Relaxed crystal structures

BaInNb2N5 (P63/mmc), relaxed in r2SCAN:
{"group": "P6_3/mmc", "cell": {"a": 3.629, "c": 24.882}, "sites": [["Ba", "2a", 0, 0, 0], ["In", "2b", 0, 0, 0.25], ["Nb", "4f", "1/3", "2/3", 0.1378], ["N", "2c", "1/3", "2/3", 0.25], ["N", "4e", 0, 0, 0.152], ["N", "4f", "1/3", "2/3", 0.0669]]}

BaInNb2N5 (P212121), relaxed in r2SCAN:
{"group": "P2_12_12_1", "cell": {"a": 10.472, "b": 11.39, "c": 5.371}, "sites": [["Ba", "4a", 0.9154, 0.0738, 0.2387], ["In", "4a", 0.1687, 0.0533, 0.7954], ["Nb", "4a", 0.2235, 0.2291, 0.3014], ["Nb", "4a", 0.0456, 0.3226, 0.8174], ["N", "4a", 0.1835, 0.0688, 0.1978], ["N", "4a", 0.1966, 0.2354, 0.6633], ["N", "4a", 0.0973, 0.3321, 0.1664], ["N", "4a", 0.9829, 0.9783, 0.7681], ["N", "4a", 0.3944, 0.2727, 0.2098]]}

BaInNb2N5 (P212121), relaxed in r2SCAN:
{"group": "P2_12_12_1", "cell": {"a": 8.619, "b": 13.523, "c": 5.426}, "sites": [["Ba", "4a", 0.5201, 0.3352, 0.459], ["In", "4a", 0.2952, 0.0839, 0.0567], ["Nb", "4a", 0.5313, 0.0453, 0.5546], ["Nb", "4a", 0.6971, 0.1468, 0.0571], ["N", "4a", 0.3161, 0.0529, 0.4471], ["N", "4a", 0.5255, 0.0629, -0.0878], ["N", "4a", 0.6602, 0.1476, 0.4118], ["N", "4a", 0.6918, 0.2788, -0.0299], ["N", "4a", 0.896, 0.0863, -0.0128]]}

BaInNb2N5 (Pna21), relaxed in r2SCAN:
{"group": "Pna2_1", "cell": {"a": 8.572, "b": 13.338, "c": 5.541}, "sites": [["Ba", "4a", 0.2594, 0.3345, 0.47], ["In", "4a", 0.0434, 0.0848, -0.0519], ["Nb", "4a", 0.2796, 0.0496, 0.4497], ["Nb", "4a", 0.446, 0.1488, -0.0433], ["N", "4a", 0.0659, 0.0538, 0.3288], ["N", "4a", 0.2756, 0.069, 0.8005], ["N", "4a", 0.4057, 0.1532, 0.3032], ["N", "4a", 0.4588, 0.2778, 0.8322], ["N", "4a", 0.6434, 0.0829, 0.8917]]}

BaInNb2N5 (Cmcm), relaxed in r2SCAN:
{"group": "Cmcm", "cell": {"a": 3.155, "b": 11.239, "c": 13.701}, "sites": [["Ba", "4c", 0, 0.5239, 0.25], ["In", "4a", 0, 0, 0], ["Nb", "8f", 0, 0.2662, 0.1127], ["N", "4c", 0, 0.2226, 0.25], ["N", "8f", 0, 0.347, 0.5613], ["N", "8f", 0, 0.1124, 0.6248]]}

BaInNb2N5 (Pna21), relaxed in r2SCAN:
{"group": "Pna2_1", "cell": {"a": 8.737, "b": 13.28, "c": 5.451}, "sites": [["Ba", "4a", 0.231, 0.3345, 0.47], ["Nb", "4a", 0.0496, 0.0746, 0.9502], ["In", "4a", 0.2977, 0.0441, 0.4614], ["Nb", "4a", 0.4341, 0.1638, 0.9823], ["N", "4a", 0.0559, 0.0427, 0.306], ["N", "4a", 0.2617, 0.0746, 0.8483], ["N", "4a", 0.4075, 0.1721, 0.3268], ["N", "4a", 0.4523, 0.3038, 0.866], ["N", "4a", 0.6202, 0.1005, 0.9186]]}

BaInNb2N5 (Pna21), relaxed in r2SCAN:
{"group": "Pna2_1", "cell": {"a": 11.475, "b": 10.586, "c": 5.474}, "sites": [["Ba", "4a", 0.071, 0.6567, 0.52], ["In", "4a", 0.0468, 0.9081, -0.0063], ["Nb", "4a", 0.2253, 0.98, 0.5336], ["Nb", "4a", 0.3246, 0.8025, 0.065], ["N", "4a", 0.0772, 0.9538, 0.3672], ["N", "4a", 0.2138, 0.8673, 0.8139], ["N", "4a", 0.3517, 0.9335, 0.3213], ["N", "4a", 0.9713, 0.7276, 0.9401], ["N", "4a", 0.2406, 0.1456, 0.6799]]}

BaInNb2N5 (P21), relaxed in r2SCAN:
{"group": "P2_1", "cell": {"a": 6.519, "b": 5.357, "c": 9.094, "beta": 93.08}, "sites": [["Ba", "2a", 0.0973, 0, 0.1808], ["Nb", "2a", 0.5441, 0.5279, 0.1091], ["Nb", "2a", 0.3634, 0.5089, 0.4526], ["In", "2a", 0.8705, 0.5065, 0.3959], ["N", "2a", 0.499, 0.8827, 0.0821], ["N", "2a", 0.3356, 0.4305, 0.2499], ["N", "2a", 0.831, 0.4723, 0.1671], ["N", "2a", 0.3727, 0.8762, 0.4636], ["N", "2a", 0.879, 0.9017, 0.4537]]}

BaInNb2N5 (Pnma), relaxed in r2SCAN:
{"group": "Pnma", "cell": {"a": 11.471, "b": 3.783, "c": 13.453}, "sites": [["Ba", "4c", 0.1926, 0.25, 0.2107], ["In", "4c", 0.0111, 0.25, 0.6325], ["Nb", "4c", 0.0581, 0.25, 0.9181], ["Nb", "4c", 0.2232, 0.25, 0.467], ["N", "4c", 0.0706, 0.25, 0.4007], ["N", "4c", 0.1937, 0.25, 0.6032], ["N", "4c", 0.2363, 0.25, 0.9111], ["N", "4c", 0.4203, 0.25, 0.475], ["N", "4c", 0.4888, 0.25, 0.7049]]}

KSnNb2N5 (Pnma), no spin, relaxed in r2SCAN:
{"group": "Pnma", "cell": {"a": 11.45, "b": 3.68, "c": 13.578}, "sites": [["K", "4c", 0.1954, 0.25, 0.2054], ["Sn", "4c", 0.0107, 0.25, 0.6443], ["Nb", "4c", 0.0619, 0.25, 0.9189], ["Nb", "4c", 0.2202, 0.25, 0.4674], ["N", "4c", 0.0656, 0.25, 0.3935], ["N", "4c", 0.179, 0.25, 0.5992], ["N", "4c", 0.2402, 0.25, 0.9127], ["N", "4c", 0.4148, 0.25, 0.4818], ["N", "4c", 0.5011, 0.25, 0.7055]]}

KSnNb2N5 (Pna21), no spin, relaxed in r2SCAN:
{"group": "Pna2_1", "cell": {"a": 8.873, "b": 13.284, "c": 5.54}, "sites": [["K", "4a", 0.2342, 0.3252, 0.47], ["Sn", "4a", 0.0487, 0.0815, -0.0783], ["Nb", "4a", 0.2828, 0.0447, 0.4304], ["Nb", "4a", 0.4363, 0.1522, -0.0546], ["N", "4a", 0.0779, 0.0357, 0.2774], ["N", "4a", 0.2628, 0.0776, 0.7781], ["N", "4a", 0.3921, 0.1497, 0.2856], ["N", "4a", 0.4595, 0.2851, 0.8468], ["N", "4a", 0.6194, 0.0802, 0.8889]]}

BaInNb2N5 (Pna21), relaxed in r2SCAN+rVV10:
{"group": "Pna2_1", "cell": {"a": 8.494, "b": 13.303, "c": 5.503}, "sites": [["Ba", "4a", 0.2591, 0.3344, 0.47], ["In", "4a", 0.042, 0.0847, 0.9552], ["Nb", "4a", 0.2792, 0.0499, 0.4576], ["Nb", "4a", 0.448, 0.1487, 0.9634], ["N", "4a", 0.0629, 0.0566, 0.3399], ["N", "4a", 0.2768, 0.0669, 0.811], ["N", "4a", 0.4094, 0.1531, 0.3125], ["N", "4a", 0.4593, 0.2777, 0.8367], ["N", "4a", 0.6483, 0.0839, 0.8986]]}

BaInNb2N5 (Pnma), relaxed in r2SCAN+rVV10:
{"group": "Pnma", "cell": {"a": 11.458, "b": 3.766, "c": 13.354}, "sites": [["Ba", "4c", 0.1925, 0.25, 0.213], ["In", "4c", 0.0125, 0.25, 0.6301], ["Nb", "4c", 0.0582, 0.25, 0.9173], ["Nb", "4c", 0.2236, 0.25, 0.4675], ["N", "4c", 0.0689, 0.25, 0.404], ["N", "4c", 0.1959, 0.25, 0.6048], ["N", "4c", 0.2367, 0.25, 0.9093], ["N", "4c", 0.4199, 0.25, 0.4754], ["N", "4c", 0.4889, 0.25, 0.7065]]}
